Relaxed surfaces of Mo2SeS3 (P63/mmc)

Miller indices refer to the conventional cell with roughly a = 6.4 Å, c = 12.7 Å. A slab's termination, or an adsorbate's site, needn't be the most stable one. Unless it was free, the lattice is the bulk crystal's, which may come from another functional.

A (0001) slab (8 Mo, 12 S and 4 Se atoms), relaxed in r2SCAN+rVV10:
24
Lattice="6.4085 0 0 -3.2042 5.5499 0 0 0 24.2649" pbc="T T F"
Se 0 3.7 7.277
S 1.605 0.927 7.415
S 4.803 0.927 7.415
S 3.204 3.696 7.415
Mo 0 1.821 8.96
Mo 3.204 1.85 8.964
Mo -1.627 4.639 8.96
Mo 1.627 4.639 8.96
S 1.601 0.925 10.511
S 4.807 0.925 10.511
S 3.204 3.701 10.511
Se 0 3.7 10.642
Se 3.204 1.85 13.623
S 0 1.849 13.754
S -1.603 4.625 13.754
S 1.603 4.625 13.754
Mo 1.577 0.911 15.305
Mo 4.831 0.911 15.305
Mo 0 3.7 15.3
Mo 3.204 3.728 15.305
S 0 1.854 16.85
S -1.599 4.623 16.85
S 1.599 4.623 16.85
Se 3.204 1.85 16.988

A (0001) slab with CO added as an adsorbate (1 C, 8 Mo, 1 O, 12 S and 4 Se atoms), relaxed in r2SCAN+rVV10 with the first 12 atoms held:
26
Lattice="6.4085 0 0 -3.2042 5.5499 0 0 0 24.2649" pbc="T T F"
Se 0 3.7 6.027
S 1.605 0.927 6.165
S 4.803 0.927 6.165
S 3.204 3.696 6.165
Mo 0 1.821 7.71
Mo 3.204 1.85 7.714
Mo -1.627 4.639 7.71
Mo 1.627 4.639 7.71
S 1.601 0.925 9.261
S 4.807 0.925 9.261
S 3.204 3.701 9.261
Se 0 3.7 9.392
Se 3.205 1.849 12.357
S -0.001 1.848 12.491
S -1.603 4.622 12.491
S 1.601 4.623 12.492
Mo 1.579 0.91 14.039
Mo 4.829 0.909 14.042
Mo -0.001 3.698 14.039
Mo 3.203 3.725 14.042
S 0.001 1.849 15.586
S -1.601 4.624 15.585
S 1.599 4.622 15.589
Se 3.203 1.848 15.728
C -0.865 3.209 18.691
O 0.096 3.774 18.86

A (0001) slab (8 Mo, 12 S and 4 Se atoms), relaxed in HSE06+D4 with the first 12 atoms held:
24
Lattice="6.4085 0 0 -3.2042 5.5499 0 0 0 24.2649" pbc="T T F"
Se 0 3.7 6.027
S 1.605 0.927 6.165
S 4.803 0.927 6.165
S 3.204 3.696 6.165
Mo 0 1.821 7.71
Mo 3.204 1.85 7.714
Mo -1.627 4.639 7.71
Mo 1.627 4.639 7.71
S 1.601 0.925 9.261
S 4.807 0.925 9.261
S 3.204 3.701 9.261
Se 0 3.7 9.392
Se 3.204 1.85 12.228
S 0 1.848 12.36
S -1.604 4.626 12.36
S 1.604 4.626 12.36
Mo 1.578 0.911 13.888
Mo 4.83 0.911 13.888
Mo 0 3.7 13.883
Mo 3.204 3.727 13.888
S 0 1.854 15.413
S -1.598 4.623 15.413
S 1.598 4.623 15.413
Se 3.204 1.85 15.552

A (0001) slab with CO added as an adsorbate (1 C, 8 Mo, 1 O, 12 S and 4 Se atoms), relaxed in HSE06+D4 with the first 12 atoms held:
26
Lattice="6.4085 0 0 -3.2042 5.5499 0 0 0 24.2649" pbc="T T F"
Se 0 3.7 6.027
S 1.605 0.927 6.165
S 4.803 0.927 6.165
S 3.204 3.696 6.165
Mo 0 1.821 7.71
Mo 3.204 1.85 7.714
Mo -1.627 4.639 7.71
Mo 1.627 4.639 7.71
S 1.601 0.925 9.261
S 4.807 0.925 9.261
S 3.204 3.701 9.261
Se 0 3.7 9.392
Se 3.209 1.852 12.216
S 0.003 1.851 12.347
S -1.599 4.626 12.347
S 1.606 4.627 12.348
Mo 1.582 0.913 13.873
Mo 4.835 0.912 13.876
Mo 0.004 3.702 13.872
Mo 3.207 3.731 13.876
S 0.006 1.853 15.399
S -1.596 4.627 15.399
S 1.603 4.625 15.403
Se 3.207 1.851 15.539
C -0.837 3.223 18.52
O 0.115 3.772 18.752
